Relaxed point defects in Ta2C (Pbcn)

Each is one defect in a periodic cell, named by the atoms that it adds and removes. Nearby atoms may have rearranged, and its site needn't be the most stable one. Unless it was free, the lattice is the bulk crystal's, which may come from another functional.

Cu in place of one Ta atom (C16CuTa31), relaxed in r2SCAN:
48
Lattice="-4.9113 6.2505 5.3867 -4.9113 6.2505 -5.3867 -4.9113 -6.2505 -5.3867" pbc="T T T"
Ta -8.635 -0.737 -7.71
Ta -8.578 2.354 -7.677
C -7.368 0.743 -6.741
C -9.825 3.871 -6.729
Ta -6.152 -3.903 -5.793
Ta -6.1 -0.762 -5.799
Ta -11.085 2.375 -5.799
Ta -6.164 2.389 -5.815
Ta -11.031 5.525 -5.78
Ta -6.155 5.477 -5.814
Ta -8.618 0.753 -4.964
Ta -8.57 3.876 -4.964
C -4.888 -3.919 -4.062
C -4.896 2.392 -4.051
C -7.368 -0.744 -4.031
C -9.809 2.368 -4.033
C -12.257 5.525 -4.014
C -7.381 5.505 -4.037
Ta -6.189 -2.34 -3.091
Ta -6.072 0.761 -3.146
Ta -11.06 3.85 -3.079
Ta -6.161 3.895 -3.114
Ta -11.011 7.009 -3.109
Ta -6.107 7.019 -3.121
Ta -3.726 -0.76 -2.289
Ta -3.635 2.381 -2.28
Ta -8.627 5.495 -2.28
Ta -8.563 8.633 -2.263
Ta -8.586 -0.719 -2.238
Ta -8.545 2.351 -2.247
C -2.465 0.745 -1.355
C -4.892 3.888 -1.351
C -7.374 7.001 -1.351
C -7.353 0.789 -1.325
C -9.8 3.858 -1.325
C -9.797 10.171 -1.33
Ta -6.158 2.363 -0.43
Ta -6.095 5.504 -0.422
Cu -8.662 0.742 0.425
Ta -3.716 0.759 0.412
Ta -8.554 3.844 0.437
Ta -3.639 3.879 0.409
Ta -8.627 7.001 0.408
Ta -8.536 10.164 0.444
C -4.894 2.395 1.349
C -7.368 5.494 1.333
Ta -6.168 3.887 2.277
Ta -6.1 7.004 2.276

Cu in place of one C atom (C15CuTa32), relaxed in r2SCAN:
48
Lattice="-4.9113 6.2505 5.3867 -4.9113 6.2505 -5.3867 -4.9113 -6.2505 -5.3867" pbc="T T T"
Ta -8.621 -0.768 -7.653
Ta -8.452 2.42 -7.475
C -7.339 0.716 -6.711
C -9.812 3.891 -6.685
Ta -6.272 -3.829 -5.988
Ta -6.089 -0.762 -5.778
Ta -11.074 2.363 -5.789
Ta -6.158 2.366 -5.789
Ta -10.99 5.509 -5.789
Ta -6.103 5.483 -5.81
Ta -8.628 0.751 -4.952
Ta -8.564 3.903 -4.919
Cu -4.906 -3.819 -4.039
C -7.374 -0.741 -4.045
C -9.817 2.369 -4.038
C -4.906 2.376 -4.038
C -12.27 5.499 -4.029
C -7.364 5.499 -4.048
Ta -11.07 3.903 -3.157
Ta -6.104 0.765 -3.111
Ta -6.169 3.87 -3.102
Ta -11.017 7.018 -3.11
Ta -6.15 6.894 -3.035
Ta -6.302 -2.261 -2.921
Ta -8.647 -0.752 -2.286
Ta -3.724 -0.762 -2.298
Ta -8.561 2.364 -2.287
Ta -3.655 2.366 -2.287
Ta -8.645 5.509 -2.287
Ta -8.583 8.616 -2.26
C -2.473 0.717 -1.365
C -7.346 0.761 -1.362
C -9.823 3.891 -1.391
C -9.828 10.122 -1.352
C -4.895 3.871 -1.337
C -7.377 7.012 -1.328
Ta -6.14 2.366 -0.429
Ta -6.076 5.498 -0.403
Ta -8.421 3.991 0.23
Ta -8.573 0.643 0.345
Ta -3.707 0.768 0.421
Ta -3.651 3.872 0.432
Ta -8.62 7.016 0.421
Ta -8.554 10.12 0.412
C -4.906 2.366 1.349
C -7.349 5.509 1.356
Ta -6.162 3.872 2.265
Ta -6.096 7.002 2.263
